Relaxed surfaces of RuAl3Co2 (P-3m1)

Miller indices refer to the conventional cell with roughly a = 4.1 Å, c = 5.0 Å. A slab's termination, or an adsorbate's site, needn't be the most stable one. Unless it was free, the lattice is the bulk crystal's, which may come from another functional.

A (10-12) slab (18 Al, 12 Co and 6 Ru atoms), relaxed in r2SCAN:
36
Lattice="4.0735 0 0 0 8.6495 0 0 0 24.684" pbc="T T F"
Al 2.037 1.422 7.195
Ru 0 2.908 7.236
Al 2.037 7.198 7.229
Al 2.037 4.395 7.254
Co 0 5.808 7.341
Co 0 8.626 7.295
Ru 2.037 0.018 9.306
Al 0 1.49 9.281
Co 2.037 2.914 9.301
Al 0 4.329 9.269
Co 2.037 5.772 9.294
Al 0 7.211 9.266
Co 0 0.038 11.336
Al 2.037 1.465 11.323
Co 0 2.891 11.294
Al 2.037 4.322 11.295
Ru 0 5.786 11.319
Al 2.037 7.254 11.361
Co 2.037 0.012 13.348
Al 0 1.445 13.323
Ru 2.037 2.914 13.365
Al 0 4.378 13.39
Co 2.037 5.809 13.39
Al 0 7.234 13.361
Ru 0 0.032 15.378
Al 2.037 1.488 15.418
Co 0 2.928 15.39
Al 2.037 4.37 15.415
Co 0 5.785 15.383
Al 2.037 7.21 15.403
Co 2.037 2.892 17.343
Co 2.037 0.074 17.389
Al 0 4.304 17.43
Ru 2.037 5.792 17.448
Al 0 1.502 17.455
Al 0 7.278 17.489

A (11-20) slab (18 Al, 12 Co and 6 Ru atoms), relaxed in r2SCAN:
36
Lattice="5.0035 0 0 0 7.0555 0 0 0 24.6037" pbc="T T F"
Al 4.152 1.154 7.185
Ru 0 3.528 7.201
Al 2.502 3.528 7.213
Al 0.851 5.902 7.185
Co 1.7 1.173 7.289
Co 3.304 5.883 7.289
Al 0.862 2.364 9.229
Al 4.141 4.691 9.229
Ru 0 0 9.271
Al 2.502 0 9.253
Co 3.321 2.353 9.264
Co 1.682 4.703 9.264
Co 1.69 1.18 11.277
Al 4.131 1.177 11.289
Ru 0 3.528 11.283
Al 2.502 3.528 11.287
Al 0.872 5.878 11.289
Co 3.314 5.875 11.277
Ru 0 0 13.32
Al 2.502 0 13.316
Co 3.314 2.347 13.326
Al 0.872 2.351 13.315
Co 1.69 4.708 13.326
Al 4.131 4.705 13.315
Co 1.682 1.175 15.34
Ru 0 3.528 15.333
Co 3.321 5.881 15.34
Al 4.141 1.163 15.375
Al 2.502 3.528 15.35
Al 0.862 5.892 15.375
Co 3.304 2.355 17.315
Co 1.7 4.7 17.315
Ru 0 0 17.403
Al 2.502 0 17.391
Al 0.851 2.374 17.418
Al 4.152 4.681 17.418

A (10-10) slab (12 Al, 8 Co and 4 Ru atoms), relaxed in r2SCAN:
24
Lattice="4.0735 0 0 0 5.0035 0 0 0 27.355" pbc="T T F"
Al 0 0.927 7.248
Co 0 3.398 7.39
Ru 2.037 4.955 8.315
Al 2.037 2.463 8.382
Co 0 1.692 9.58
Al 0 4.151 9.606
Al 2.037 0.851 10.701
Co 2.037 3.308 10.737
Al 0 2.5 11.922
Ru 0 5.002 11.925
Co 2.037 1.684 13.08
Al 2.037 4.126 13.087
Al 0 0.877 14.268
Co 0 3.319 14.275
Ru 2.037 0.001 15.43
Al 2.037 2.503 15.434
Co 0 1.695 16.618
Al 0 4.153 16.654
Al 2.037 0.852 17.749
Co 2.037 3.312 17.775
Ru 0 0.048 19.04
Al 0 2.541 18.973
Co 2.037 1.605 19.965
Al 2.037 4.076 20.107

A (10-13) slab (42 Al, 28 Co and 14 Ru atoms), relaxed in r2SCAN with the first 30 atoms held:
84
Lattice="8.1469 0 0 2.0367 11.7064 0 0 0 24.9746" pbc="T T F"
Co 4.073 7.807 10.689
Co 8.147 7.807 10.689
Al 2.037 9.22 10.926
Al 6.11 9.22 10.926
Ru 4.073 10.656 11.211
Ru 8.147 10.656 11.211
Al 4.073 0.385 11.496
Al 8.147 0.385 11.496
Co 2.037 1.798 11.733
Co 6.11 1.798 11.733
Al 4.073 3.208 11.965
Al 8.147 3.208 11.965
Co 2.037 4.618 12.197
Co 6.11 4.618 12.197
Al 4.073 6.031 12.434
Al 8.147 6.031 12.434
Ru 2.037 7.466 12.719
Ru 6.11 7.466 12.719
Al 4.073 8.902 13.004
Al 8.147 8.902 13.004
Co 2.037 10.315 13.241
Co 6.11 10.315 13.241
Al 2.037 0.019 13.473
Al 6.11 0.019 13.473
Co 4.073 1.429 13.705
Co 8.147 1.429 13.705
Al 2.037 2.842 13.942
Al 6.11 2.842 13.942
Ru 4.073 4.277 14.227
Ru 8.147 4.277 14.227
Co 4.07 11.582 7.405
Al 4.147 1.018 7.492
Al 8.07 1.021 7.491
Co 2.036 2.385 7.76
Co 6.11 2.535 7.798
Al 4.037 3.894 7.895
Al 8.182 3.894 7.894
Ru 6.11 5.339 8.191
Ru 2.036 5.36 8.191
Al 4.078 6.807 8.461
Al 8.142 6.817 8.452
Co 2.031 8.206 8.779
Co 6.115 8.208 8.784
Al 4.072 9.587 8.861
Al 8.148 9.611 8.87
Co 2.069 10.948 9.165
Co 6.079 10.945 9.164
Al 6.11 0.656 9.391
Al 2.037 0.733 9.517
Ru 4.094 2.145 9.73
Ru 8.126 2.146 9.732
Al 2.037 3.591 9.96
Al 6.11 3.612 9.992
Co 4.07 4.994 10.225
Co 8.15 4.997 10.224
Al 2.036 6.399 10.436
Al 6.111 6.396 10.436
Al 2.036 5.704 14.488
Al 6.111 5.703 14.49
Co 4.071 7.12 14.721
Co 8.149 7.12 14.723
Al 2.037 8.534 14.963
Al 6.11 8.523 14.98
Co 4.06 9.927 15.197
Co 8.16 9.925 15.199
Al 6.109 11.289 15.389
Al 2.037 11.384 15.47
Ru 2.083 1.12 15.791
Ru 6.064 1.117 15.788
Al 8.146 2.507 16.054
Al 4.075 2.59 16.096
Co 2.025 3.968 16.186
Co 6.123 3.966 16.189
Al 4.071 5.363 16.517
Al 8.149 5.355 16.524
Co 2.034 6.748 16.625
Co 6.112 6.723 16.633
Al 4.101 8.097 16.968
Al 8.119 8.095 16.972
Ru 2.037 9.527 17.195
Ru 6.11 9.573 17.212
Co 4.073 0.559 17.504
Al 4.043 10.973 17.459
Al 8.176 10.971 17.46
